Relaxed crystal structures

NiMn2ReO6 (P21/c), relaxed in r2SCAN+U:
{"group": "P2_1/n", "cell": {"a": 5.195, "b": 5.329, "c": 7.588, "beta": 89.71}, "sites": [["Mn", "4e", 0.9943, 0.0511, 0.2497], ["Ni", "2b", 0.5, 0, 0], ["Re", "2c", 0, 0.5, 0], ["O", "4e", 0.1178, 0.4373, 0.2385], ["O", "4e", 0.6925, 0.323, 0.0602], ["O", "4e", 0.1711, 0.1957, 0.9328]]}

NiMn2OsO6 (P21/c), relaxed in r2SCAN+U:
{"group": "P2_1/n", "cell": {"a": 5.188, "b": 5.297, "c": 7.6, "beta": 89.62}, "sites": [["Mn", "4e", 0.9993, 0.0466, 0.2503], ["Ni", "2b", 0.5, 0, 0], ["Os", "2c", 0, 0.5, 0], ["O", "4e", 0.117, 0.4335, 0.2406], ["O", "4e", 0.6882, 0.3257, 0.0598], ["O", "4e", 0.1644, 0.1907, 0.9356]]}

NiMn2TcO6 (P21/c), relaxed in r2SCAN+U:
{"group": "P2_1/n", "cell": {"a": 5.101, "b": 5.306, "c": 7.601, "beta": 89.96}, "sites": [["Mn", "4e", 0.9865, 0.0648, 0.2585], ["Ni", "2b", 0.5, 0, 0], ["Tc", "2c", 0, 0.5, 0], ["O", "4e", 0.1366, 0.4267, 0.2381], ["O", "4e", 0.689, 0.3181, 0.0597], ["O", "4e", 0.1775, 0.1996, 0.9169]]}
